Relaxed structures from a DFT study of N on O's site in amorphous In-Ga-Zn oxide (In:Ga:Zn = 4:2:3)

They can include metastable forms and reference structures, such as a clean host or a free molecule. Learned potentials proposed many of the starting structures, and made any amorphous part.

A periodic cell (Ga16In32NO95Zn24, charge +1), relaxed in r2SCAN:
168
Lattice="13.0345 0 0 0 13.0345 0 0 0 13.0345" pbc="T T T"
Zn 8.847 0.069 0.003
O 5.093 5.751 0.02
In 12.474 6.416 0.093
O 10.701 7.72 0.269
In 8.226 4.244 0.356
O 12.71 4.347 0.42
O 0.316 1.236 0.658
O 5.822 0.298 0.815
O 7.585 8.521 0.816
In 3.234 5.529 0.942
O 8.17 11.511 0.943
O 6.38 3.362 0.984
Zn 9.02 7.102 0.955
Zn 1.665 8.435 1.277
In 12.082 12.476 1.275
O 3.105 0.671 1.545
O 8.468 1.289 1.542
O 4.774 9.994 1.465
Ga 6.715 1.652 1.628
Zn 11.329 8.978 1.599
O 12.36 10.504 1.721
In 6.151 11.492 1.73
O 12.914 7.588 1.815
O 11.318 2.665 2.014
Ga 1.425 0.99 2.132
O 8.674 5.484 2.068
O 2.943 7.207 2.173
O 2.006 10.001 2.28
Zn 12.608 3.902 2.422
O 3.551 4.186 2.442
Zn 5.374 3.911 2.577
Zn 7.727 8.949 2.737
Zn 9.179 11.298 2.706
O 9.765 9.332 2.79
O 0.425 12.635 2.854
In 9.876 1.634 3.013
Zn 4.236 0.764 3.12
O 10.516 12.659 3.075
O 5.816 1.915 3.246
Zn 3.658 10.342 3.194
Ga 0.651 10.814 3.189
O 7.348 10.781 3.363
O 4.827 11.979 3.479
O 0.617 4.866 3.602
N 1.709 1.962 3.721
Ga 7.855 5.673 3.692
In 0.101 6.854 3.736
Ga 3.269 7.542 3.928
O 7.446 7.49 3.938
O 6.319 4.704 4.064
In 2.524 3.933 4.207
O 2.81 1.14 4.418
O 8.652 2.701 4.358
O 4.384 8.897 4.455
O 12.591 10.056 4.575
O 11.378 7.274 4.713
In 10.661 9.238 4.692
O 2.125 10.975 4.684
O 1.562 7.838 4.763
Zn 6.136 11.275 4.777
O 11.207 1.845 4.858
O 3.379 5.955 4.914
Zn 0.24 1.685 4.966
In 6.58 2.573 5.089
In 11.143 12.661 5.236
O 8.741 5.427 5.281
O 9.811 11.045 5.297
O 4.216 3.309 5.441
Ga 10.068 3.26 5.422
Zn 3.146 12.362 5.406
O 11.278 4.659 5.507
Ga 7.518 7.993 5.712
Ga 10.284 6.302 5.849
O 13.03 0.021 5.891
In 5.141 5.249 5.859
In 1.206 9.581 5.895
O 1.33 3.151 6.025
O 6.973 9.766 6.041
O 6.913 0.827 6.223
O 9.332 8.173 6.191
O 4.864 11.483 6.281
In 4.896 9.274 6.513
In 13.006 4.513 6.605
Zn 2.517 6.713 6.639
O 6.091 7.168 6.607
O 6.536 3.847 6.776
In 3.087 2.308 6.924
In 8.589 10.876 6.93
O 2.899 8.681 7.037
O 9.365 3.2 7.145
O 10.208 0.046 7.167
O 2.867 0.199 7.162
Zn 8.163 4.985 7.213
O 0.786 6.225 7.299
O 3.944 5.649 7.605
O 0.492 10.524 7.6
In 0.991 12.51 7.619
In 5.508 12.966 7.64
In 8.471 1.204 7.652
O 9.846 6.08 7.657
O 4.822 1.927 8.141
Ga 9.864 7.961 8.283
O 7.691 12.245 8.277
O 11.704 8.043 8.424
O 12.24 3.929 8.457
O 9.231 9.775 8.512
Ga 6.053 3.414 8.618
Ga 10.459 3.644 8.639
Ga 11.171 0.385 8.744
O 5.138 9.115 8.721
O 2.288 2.91 8.823
O 6.995 5.215 8.806
O 12.962 0.714 8.882
In 5.39 6.639 8.855
Zn 12.801 9.518 9.038
In 2.992 8.912 9.132
O 7.269 2.08 9.188
Zn 2.988 4.876 9.188
O 10.171 1.839 9.268
Zn 0.438 2.608 9.31
In 12.973 6.508 9.256
O 5.09 12.464 9.626
O 4.737 4.073 9.848
O 1.158 8.204 9.8
Zn 3.733 2.076 9.908
O 2.354 10.782 9.888
O 10.725 12.083 9.883
O 9.586 4.3 10.043
O 3.628 7.037 9.962
O 9.356 7.549 10.035
In 8.756 11.34 10.008
O 1.365 5.218 10.171
Ga 6.071 9.209 10.333
In 8.243 5.825 10.43
O 6.607 7.392 10.444
Ga 3.502 12.059 10.444
Zn 6.389 0.575 10.571
In 8.717 2.45 10.786
O 12.286 9.875 10.886
O 2.657 0.65 10.969
O 7.231 10.399 11.02
O 12.045 6.7 11.145
O 8.187 0.321 11.201
In 10.781 8.405 11.236
O 0.066 2.475 11.279
Zn 2.192 7.223 11.262
O 5.091 1.782 11.43
O 7.282 3.903 11.478
Zn 1.095 10.313 11.523
Ga 11.427 11.532 11.511
Zn 0.855 0.688 11.743
O 9.897 10.348 11.787
In 1.26 4.137 11.933
O 5.028 8.915 11.859
In 5.231 3.887 11.952
O 0.145 11.967 12.094
O 3.94 11.647 12.205
O 8.122 6.19 12.515
O 2.261 9.09 12.512
O 9.687 2.949 12.596
O 3.165 3.75 12.601
In 6.257 7.354 12.615
Zn 8.202 10.035 12.729
O 10.812 0.024 12.767
In 4.001 0.664 12.794
O 1.6 6.237 12.81
Ga 3.902 9.936 12.902
In 11.646 2.437 12.953

A periodic cell (Ga16In32NO95Zn24, charge +1), relaxed in HSE06:
168
Lattice="13.0345 0 0 0 13.0345 0 0 0 13.0345" pbc="T T T"
Zn 8.841 0.055 0.003
O 5.102 5.748 0.002
In 12.522 6.44 0.108
O 10.724 7.696 0.287
In 8.225 4.219 0.355
O 12.753 4.383 0.427
O 0.271 1.255 0.661
O 7.6 8.495 0.793
O 5.798 0.306 0.881
In 3.263 5.539 0.948
Zn 9.026 7.068 0.927
O 8.142 11.499 0.936
O 6.385 3.361 1.004
In 12.129 12.447 1.208
Zn 1.7 8.439 1.299
O 3.077 0.718 1.507
O 8.474 1.304 1.534
O 4.778 10.013 1.46
Ga 6.724 1.66 1.65
Zn 11.328 8.965 1.62
O 12.346 10.501 1.732
In 6.149 11.493 1.744
O 12.942 7.584 1.831
O 11.288 2.75 2.01
Ga 1.405 1.009 2.125
O 8.662 5.46 2.057
O 2.989 7.215 2.178
O 1.999 10.009 2.294
Zn 12.6 3.958 2.441
O 3.542 4.215 2.46
Zn 5.359 3.893 2.597
Zn 7.735 8.945 2.717
Zn 9.172 11.315 2.692
O 9.762 9.355 2.796
O 0.424 12.628 2.805
In 9.889 1.663 2.995
Zn 4.236 0.767 3.072
O 10.47 12.691 3.122
Zn 3.651 10.347 3.193
Ga 0.637 10.816 3.191
O 5.825 1.917 3.268
O 7.342 10.78 3.359
O 4.812 11.985 3.482
O 0.612 4.904 3.63
N 1.714 1.958 3.721
Ga 7.84 5.66 3.676
In 0.1 6.889 3.764
Ga 3.281 7.537 3.938
O 7.408 7.471 3.897
O 6.315 4.688 4.079
In 2.502 3.932 4.21
O 2.804 1.148 4.362
O 8.663 2.701 4.357
O 4.372 8.91 4.468
O 12.617 9.977 4.55
O 11.367 7.284 4.699
In 10.659 9.255 4.687
O 2.105 10.997 4.694
O 11.204 1.892 4.844
O 1.58 7.831 4.784
Zn 6.117 11.267 4.768
O 3.386 5.961 4.925
Zn 0.234 1.694 4.971
In 6.617 2.579 5.09
In 11.073 12.726 5.245
O 8.736 5.418 5.26
Ga 10.061 3.289 5.428
O 9.846 11.043 5.369
Zn 3.145 12.386 5.387
O 4.163 3.325 5.459
O 11.26 4.692 5.559
Ga 7.492 7.977 5.666
Ga 10.248 6.341 5.831
O 12.981 0.009 5.85
In 5.124 5.232 5.866
In 1.221 9.588 5.886
O 1.297 3.154 6.032
O 6.942 9.748 6.019
O 9.3 8.197 6.095
O 6.918 0.846 6.237
O 4.863 11.495 6.292
In 4.886 9.283 6.513
In 12.99 4.519 6.631
Zn 2.514 6.713 6.642
O 6.092 7.148 6.592
O 6.518 3.842 6.774
In 3.063 2.315 6.933
In 8.561 10.788 6.921
O 2.907 8.688 7.041
O 2.806 0.222 7.127
O 10.22 0.123 7.17
O 9.357 3.197 7.152
Zn 8.148 4.986 7.213
O 0.792 6.208 7.331
O 3.952 5.657 7.618
O 9.776 6.152 7.633
O 0.521 10.527 7.595
In 0.944 12.524 7.562
In 5.521 12.973 7.628
In 8.467 1.191 7.656
O 4.812 1.912 8.126
O 7.724 12.205 8.247
Ga 9.871 7.934 8.346
O 12.222 3.876 8.447
O 11.709 8.031 8.47
O 9.197 9.713 8.51
Ga 6.045 3.397 8.613
Ga 10.453 3.59 8.649
O 5.153 9.105 8.713
Ga 11.163 0.38 8.76
O 2.289 2.899 8.826
O 6.975 5.203 8.815
In 5.398 6.648 8.84
O 12.952 0.697 8.876
Zn 12.809 9.525 9.033
In 3.009 8.913 9.121
O 7.268 2.067 9.179
Zn 3.001 4.862 9.191
O 10.161 1.819 9.303
Zn 0.438 2.598 9.317
In 13.025 6.541 9.289
O 5.09 12.479 9.602
O 1.185 8.227 9.813
Zn 3.737 2.06 9.906
O 4.734 4.032 9.857
O 2.397 10.757 9.916
O 10.715 12.05 9.864
O 9.56 4.283 10.017
O 3.651 7.059 9.961
In 8.758 11.305 9.984
O 9.385 7.51 10.092
O 1.372 5.205 10.164
Ga 6.077 9.192 10.328
In 8.238 5.804 10.426
O 6.617 7.383 10.433
Ga 3.52 12.059 10.441
Zn 6.389 0.581 10.561
In 8.712 2.438 10.794
O 12.293 9.874 10.892
O 2.664 0.631 10.982
O 7.229 10.396 10.993
O 8.181 0.329 11.204
O 12.097 6.718 11.172
O 0.088 2.504 11.3
Zn 2.249 7.28 11.293
In 10.809 8.387 11.262
O 5.09 1.77 11.449
O 7.279 3.864 11.494
Zn 1.107 10.317 11.513
Ga 11.409 11.511 11.504
Zn 0.851 0.699 11.746
O 9.889 10.303 11.756
In 1.291 4.165 11.932
O 5.059 8.903 11.868
In 5.232 3.874 11.954
O 0.14 11.97 12.095
O 3.991 11.644 12.191
O 8.114 6.151 12.502
O 2.286 9.104 12.525
O 9.714 2.961 12.581
O 3.177 3.776 12.607
In 6.275 7.332 12.602
Zn 8.195 10.03 12.712
In 4.016 0.641 12.793
O 1.64 6.253 12.81
O 10.788 12.947 12.765
Ga 3.933 9.937 12.891
In 11.676 2.528 12.968

A periodic cell (Ga16In32NO95Zn24, net moment 1 μB), relaxed in r2SCAN:
168
Lattice="13.0345 0 0 0 13.0345 0 0 0 13.0345" pbc="T T T"
O 5.124 5.758 0.004
In 11.695 2.743 0.103
In 12.539 6.463 0.06
O 12.825 4.449 0.285
O 10.762 7.728 0.26
In 8.212 4.236 0.361
O 0.095 1.235 0.611
O 5.756 0.298 0.765
O 7.634 8.482 0.841
In 3.239 5.563 0.907
Zn 9.084 7.087 0.95
O 8.122 11.46 0.917
O 6.35 3.374 0.99
Zn 1.711 8.479 1.272
In 12.026 12.493 1.32
O 8.354 1.231 1.524
O 4.796 9.986 1.48
O 3.022 0.862 1.606
Ga 6.605 1.65 1.636
Zn 11.402 9.011 1.586
O 12.448 10.541 1.722
In 6.147 11.508 1.727
O 12.966 7.615 1.822
Ga 1.294 1.192 2.026
O 8.639 5.498 2.053
O 11.165 2.965 2.171
O 2.968 7.231 2.172
O 2.069 10.052 2.276
O 3.519 4.241 2.438
Zn 5.344 3.946 2.588
Zn 7.777 8.95 2.745
Zn 9.193 11.294 2.653
O 9.833 9.345 2.778
In 9.761 1.655 2.95
O 0.48 12.736 2.899
O 10.505 12.676 3.005
O 5.676 1.922 3.228
Zn 3.708 10.357 3.221
Ga 0.72 10.873 3.183
Zn 4.079 0.737 3.264
N 1.053 2.489 3.336
O 7.386 10.776 3.358
Zn 12.397 3.556 3.466
O 4.883 11.99 3.457
Ga 7.853 5.669 3.693
In 0.133 6.942 3.759
Ga 3.33 7.566 3.925
O 6.269 4.803 4.048
O 7.611 7.512 3.989
O 8.425 2.766 4.221
In 2.505 3.939 4.199
O 0.56 4.987 4.166
O 4.456 8.915 4.469
O 12.673 9.966 4.5
O 11.363 7.253 4.732
In 10.723 9.232 4.684
O 2.16 11.011 4.705
O 2.928 0.952 4.818
Zn 0.934 1.21 4.818
O 10.888 1.792 4.797
O 1.634 7.881 4.766
Zn 6.175 11.233 4.771
O 3.405 5.984 4.909
In 6.443 2.55 5.09
In 11.133 12.772 5.223
Ga 9.827 3.253 5.34
O 11.247 4.471 5.272
O 8.759 5.363 5.279
O 9.911 11.03 5.284
O 4.239 3.329 5.402
Zn 3.285 12.227 5.607
Ga 10.354 6.171 5.841
Ga 7.577 7.989 5.768
O 0.01 0.005 5.924
In 5.132 5.296 5.871
In 1.246 9.605 5.893
O 1.425 2.985 5.967
O 7.098 9.775 6.069
O 6.892 0.84 6.257
O 4.971 11.432 6.317
In 0.021 4.41 6.384
O 9.373 7.985 6.362
Zn 2.481 6.75 6.601
O 6.106 7.191 6.594
In 4.99 9.21 6.565
In 3.15 2.122 6.821
O 6.477 3.855 6.775
In 8.668 11.018 6.919
O 2.936 8.7 7.018
O 9.259 3.167 7.093
Zn 8.129 4.96 7.164
O 0.785 6.111 7.224
O 10.162 12.987 7.183
O 2.908 0.035 7.427
O 3.897 5.679 7.615
O 10.078 5.7 7.627
O 0.446 10.494 7.581
In 8.471 1.238 7.681
In 0.974 12.462 7.707
In 5.563 12.908 7.719
O 4.825 1.915 8.15
Ga 9.902 8.114 8.234
O 12.264 3.856 8.272
O 11.728 8.036 8.322
O 7.666 12.271 8.303
Ga 10.439 3.898 8.467
O 9.308 9.887 8.484
Ga 6.058 3.384 8.604
O 5.115 9.398 8.736
Ga 11.12 0.384 8.772
O 2.279 2.795 8.767
O 7.079 5.194 8.789
O 12.919 0.665 8.939
Zn 2.887 4.668 8.968
Zn 12.817 9.489 9.049
In 5.3 6.358 9.09
In 12.982 6.478 9.147
In 3.011 9.004 9.097
O 10.132 1.873 9.165
O 7.256 2.091 9.231
Zn 0.374 2.593 9.243
O 1.18 8.175 9.68
O 5.065 12.546 9.711
O 4.79 4.235 9.795
Zn 3.672 1.925 9.862
O 9.385 7.526 9.902
O 2.292 10.835 9.874
O 10.682 12.098 9.933
In 8.726 11.351 10.027
O 9.681 4.301 10.058
O 1.446 5.262 10.085
O 3.727 7.274 10.051
Ga 6.028 9.183 10.314
In 8.302 5.81 10.409
O 6.614 7.37 10.439
Ga 3.468 12.067 10.469
Zn 6.377 0.662 10.64
In 8.817 2.463 10.765
O 12.296 9.842 10.893
O 2.59 0.64 11.017
O 7.223 10.36 10.996
O 12.085 6.697 11.075
O 8.178 0.351 11.201
O 0.066 2.53 11.224
Zn 2.177 7.223 11.166
In 10.785 8.354 11.199
O 4.994 1.827 11.415
O 7.307 3.877 11.479
Ga 11.385 11.47 11.542
Zn 0.686 0.716 11.619
Zn 1.095 10.365 11.55
O 9.863 10.225 11.731
In 1.29 4.172 11.838
In 5.234 3.891 11.939
O 5.106 8.945 11.926
O 0.119 11.985 12.05
O 3.885 11.661 12.24
O 8.193 6.19 12.482
O 2.266 9.14 12.505
O 3.175 3.802 12.576
In 6.307 7.352 12.622
O 9.706 2.923 12.652
Zn 8.182 9.99 12.702
In 3.911 0.687 12.827
O 1.651 6.324 12.761
O 10.694 12.766 12.813
Ga 3.917 9.94 12.92
Zn 8.79 0.036 13.029

A periodic cell (Ga16In32NO95Zn24, net moment 1 μB), relaxed in HSE06:
168
Lattice="13.0345 0 0 0 13.0345 0 0 0 13.0345" pbc="T T T"
In 11.691 2.772 0.128
In 12.559 6.473 0.068
In 8.205 4.224 0.349
O 12.821 4.464 0.252
O 10.781 7.721 0.261
O 0.058 1.237 0.625
O 5.745 0.304 0.807
O 7.65 8.461 0.823
In 3.256 5.577 0.907
Zn 9.095 7.061 0.921
O 8.101 11.455 0.91
O 6.354 3.378 1.004
Zn 1.73 8.476 1.293
In 12.005 12.497 1.343
O 8.348 1.237 1.528
O 4.793 10.007 1.471
O 3.014 0.86 1.574
Zn 11.415 9.004 1.599
Ga 6.605 1.661 1.651
O 12.431 10.559 1.748
In 6.145 11.509 1.735
O 12.972 7.6 1.845
Ga 1.293 1.179 2.006
O 8.624 5.485 2.037
O 11.151 2.982 2.175
O 3.005 7.24 2.179
O 2.057 10.052 2.296
O 3.521 4.278 2.451
Zn 5.342 3.95 2.603
Zn 9.182 11.301 2.642
Zn 7.796 8.945 2.728
O 9.846 9.36 2.788
In 9.749 1.685 2.942
O 0.481 12.747 2.895
O 10.477 12.703 3.021
Zn 4.081 0.738 3.24
O 5.678 1.933 3.242
Zn 3.704 10.362 3.213
Ga 0.713 10.88 3.193
N 1.077 2.513 3.295
O 7.381 10.767 3.348
Zn 12.364 3.525 3.533
O 4.884 11.989 3.458
Ga 7.856 5.667 3.685
In 0.124 6.936 3.783
Ga 3.33 7.57 3.936
O 7.641 7.509 3.983
O 6.272 4.815 4.06
O 8.414 2.757 4.23
In 2.502 3.961 4.198
O 0.562 4.993 4.184
O 4.442 8.929 4.482
O 12.692 9.943 4.503
In 10.745 9.252 4.677
O 2.147 11.032 4.716
O 2.934 0.958 4.796
Zn 0.953 1.178 4.807
O 10.882 1.833 4.779
O 11.361 7.27 4.75
O 1.631 7.874 4.774
Zn 6.161 11.21 4.764
O 3.412 5.997 4.925
In 6.441 2.561 5.097
In 11.08 12.816 5.223
Ga 9.808 3.288 5.338
O 11.257 4.479 5.298
O 8.781 5.337 5.258
O 9.932 11.027 5.315
O 4.219 3.348 5.409
Zn 3.296 12.237 5.607
Ga 10.349 6.179 5.847
Ga 7.579 7.996 5.754
O 1.408 2.967 5.935
In 5.129 5.304 5.879
In 1.269 9.607 5.885
O 12.994 13.031 5.883
O 7.102 9.78 6.064
O 6.894 0.867 6.27
O 4.976 11.437 6.332
In 0.027 4.395 6.403
O 9.361 7.972 6.377
Zn 2.483 6.748 6.612
O 6.106 7.202 6.553
In 4.997 9.202 6.571
In 3.135 2.12 6.803
O 6.465 3.865 6.774
In 8.67 11.001 6.923
O 2.946 8.698 7.021
O 9.253 3.164 7.09
Zn 8.125 4.957 7.168
O 10.146 13.01 7.181
O 0.806 6.07 7.262
O 2.845 0.053 7.401
O 3.913 5.685 7.633
O 10.059 5.692 7.623
O 0.483 10.495 7.573
In 0.922 12.479 7.646
In 8.466 1.246 7.685
In 5.588 12.914 7.708
O 4.813 1.908 8.126
Ga 9.911 8.108 8.239
O 12.246 3.815 8.256
O 11.735 8.021 8.329
O 7.678 12.263 8.29
Ga 10.43 3.895 8.46
O 9.321 9.884 8.479
Ga 6.043 3.375 8.595
O 2.275 2.79 8.748
O 5.123 9.387 8.734
Ga 11.095 0.388 8.778
O 7.065 5.194 8.796
O 12.891 0.657 8.905
Zn 2.872 4.657 8.96
Zn 12.826 9.486 9.031
In 5.283 6.32 9.139
In 3.026 8.994 9.089
O 10.104 1.87 9.168
O 7.244 2.091 9.221
Zn 0.369 2.578 9.248
In 13.012 6.5 9.169
O 1.198 8.183 9.68
O 5.058 12.571 9.683
Zn 3.662 1.898 9.843
O 4.786 4.218 9.8
O 9.405 7.52 9.908
O 2.334 10.796 9.902
O 10.662 12.108 9.945
O 9.659 4.295 10.043
In 8.729 11.336 10.015
O 1.446 5.261 10.097
O 3.737 7.287 10.068
Ga 6.032 9.163 10.309
In 8.308 5.813 10.392
O 6.615 7.355 10.44
Ga 3.484 12.057 10.461
Zn 6.373 0.683 10.625
In 8.807 2.466 10.766
O 12.294 9.844 10.876
O 2.599 0.614 11.022
O 7.234 10.344 10.969
O 12.114 6.72 11.088
O 8.168 0.369 11.206
O 0.098 2.529 11.232
Zn 2.189 7.254 11.192
In 10.801 8.352 11.2
O 4.978 1.824 11.425
O 7.292 3.849 11.49
Zn 1.099 10.365 11.536
Ga 11.381 11.462 11.542
Zn 0.691 0.711 11.636
O 9.868 10.205 11.719
In 1.298 4.178 11.841
In 5.227 3.88 11.944
O 5.136 8.936 11.936
O 0.112 11.98 12.04
O 3.935 11.653 12.22
O 8.193 6.165 12.461
O 2.278 9.15 12.52
O 9.715 2.937 12.641
O 3.175 3.837 12.578
In 6.322 7.335 12.616
Zn 8.181 9.99 12.69
In 3.93 0.656 12.82
O 1.662 6.338 12.781
O 10.681 12.713 12.84
Ga 3.937 9.936 12.906
Zn 8.782 0.035 13.028
O 5.13 5.758 13.026

A periodic cell (Ga16In32NO95Zn24, charge -1), relaxed in r2SCAN:
168
Lattice="13.0345 0 0 0 13.0345 0 0 0 13.0345" pbc="T T T"
Zn 8.818 0.053 0.001
In 11.702 2.713 0.04
In 12.544 6.438 0.089
O 12.848 4.423 0.333
O 10.765 7.714 0.269
In 8.23 4.203 0.376
O 0.132 1.244 0.589
O 5.796 0.298 0.726
O 7.658 8.497 0.779
In 3.246 5.568 0.898
Zn 9.079 7.075 0.937
O 8.138 11.474 0.895
O 6.349 3.363 0.986
Zn 1.695 8.517 1.323
In 12.06 12.511 1.303
O 4.826 9.979 1.473
O 3.074 0.824 1.624
O 8.373 1.251 1.55
Ga 6.615 1.639 1.636
Zn 11.39 9.024 1.568
O 12.452 10.54 1.704
In 6.159 11.524 1.717
O 12.978 7.621 1.811
Ga 1.341 1.211 2.027
O 11.087 3.033 2.068
O 8.662 5.48 2.054
O 2.97 7.25 2.148
O 2.081 10.11 2.257
O 3.536 4.306 2.459
Zn 5.332 3.911 2.587
Zn 9.211 11.369 2.646
Zn 7.785 9.021 2.677
O 9.827 9.408 2.745
O 0.5 12.734 2.851
In 9.788 1.724 2.97
O 10.535 12.739 2.993
Zn 12.608 3.504 3.062
O 5.711 1.909 3.236
Zn 3.713 10.367 3.228
Ga 0.725 10.905 3.184
Zn 4.085 0.737 3.327
N 1.147 2.486 3.313
O 7.415 10.835 3.34
O 4.9 11.982 3.44
Ga 7.794 5.707 3.64
In 0.091 6.925 3.754
O 7.422 7.547 3.799
Ga 3.298 7.558 3.916
O 6.269 4.768 4.036
O 0.478 4.978 4.148
In 2.49 3.915 4.199
O 8.496 2.879 4.293
O 4.418 8.908 4.45
O 12.65 10.092 4.533
O 11.343 7.33 4.681
O 1.592 7.921 4.708
In 10.701 9.322 4.661
O 2.184 11.011 4.714
Zn 1.009 1.285 4.817
O 10.954 1.828 4.799
Zn 6.171 11.209 4.755
O 3.37 5.992 4.925
O 3.059 0.915 4.952
In 6.47 2.591 5.095
In 11.197 12.802 5.232
O 8.536 5.778 5.346
O 9.892 11.138 5.288
Ga 9.928 3.226 5.42
O 4.28 3.344 5.395
O 11.081 4.654 5.466
Ga 7.595 7.872 5.617
Zn 3.304 12.183 5.684
Ga 10.263 6.349 5.824
O 0.081 0.055 5.919
In 5.127 5.299 5.867
In 1.237 9.615 5.887
O 1.485 3.086 6.029
O 7.039 9.687 5.952
O 6.915 0.861 6.24
O 9.379 8.276 6.172
In 13.012 4.447 6.296
O 5.005 11.392 6.335
O 6.105 7.166 6.526
In 5.002 9.14 6.53
Zn 2.457 6.72 6.607
In 3.193 2.104 6.814
O 6.515 3.884 6.787
In 8.614 10.779 6.859
O 2.925 8.673 7.001
O 10.278 0.087 7.183
O 9.278 3.215 7.158
Zn 8.137 5.035 7.207
O 0.73 6.147 7.199
O 2.958 13.025 7.526
In 8.495 1.173 7.645
O 3.897 5.678 7.629
O 9.838 6.121 7.636
O 0.467 10.507 7.597
In 1 12.488 7.705
In 5.594 12.892 7.701
O 4.876 1.893 8.14
O 12.235 3.808 8.195
O 7.731 12.192 8.219
Ga 9.877 7.963 8.273
O 11.712 8.045 8.466
O 9.254 9.761 8.494
Ga 6.095 3.364 8.597
Ga 10.482 3.619 8.583
O 5.129 9.313 8.716
Ga 11.192 0.37 8.784
O 2.335 2.738 8.755
O 7.059 5.167 8.844
Zn 2.887 4.629 8.943
O 12.979 0.682 8.985
In 5.276 6.313 9.144
In 3.029 8.961 9.073
Zn 12.836 9.507 9.069
O 7.298 2.049 9.2
Zn 0.438 2.668 9.227
In 13.024 6.485 9.173
O 10.176 1.828 9.256
O 1.197 8.179 9.718
O 5.113 12.496 9.7
O 4.784 4.184 9.798
Zn 3.717 1.905 9.853
O 2.341 10.782 9.905
O 10.726 12.046 9.889
O 9.676 4.283 10.037
O 1.337 5.062 9.976
O 9.364 7.535 10.027
In 8.765 11.288 9.97
O 3.676 7.212 10.071
Ga 6.047 9.168 10.299
In 8.311 5.797 10.429
O 6.605 7.353 10.449
Ga 3.497 12.057 10.447
Zn 6.39 0.592 10.667
In 8.767 2.434 10.78
O 12.336 9.84 10.931
O 2.617 0.622 11.01
O 7.227 10.367 10.968
O 12.124 6.673 11.11
O 8.196 0.32 11.198
O 0.055 2.546 11.212
In 10.836 8.346 11.202
Zn 2.218 7.412 11.292
O 5.022 1.795 11.41
O 7.302 3.853 11.487
Ga 11.403 11.472 11.537
Zn 0.704 0.733 11.584
Zn 1.127 10.396 11.556
O 9.887 10.233 11.709
In 1.301 4.185 11.842
In 5.234 3.867 11.943
O 5.09 8.932 11.898
O 0.139 12.003 12.033
O 3.908 11.655 12.229
O 8.173 6.146 12.505
O 2.277 9.137 12.53
O 9.701 2.899 12.617
O 3.181 3.773 12.584
In 6.31 7.35 12.62
O 1.66 6.282 12.717
Zn 8.206 10.012 12.669
In 3.919 0.677 12.83
O 10.72 12.787 12.793
Ga 3.946 9.945 12.921
O 5.115 5.758 13.006
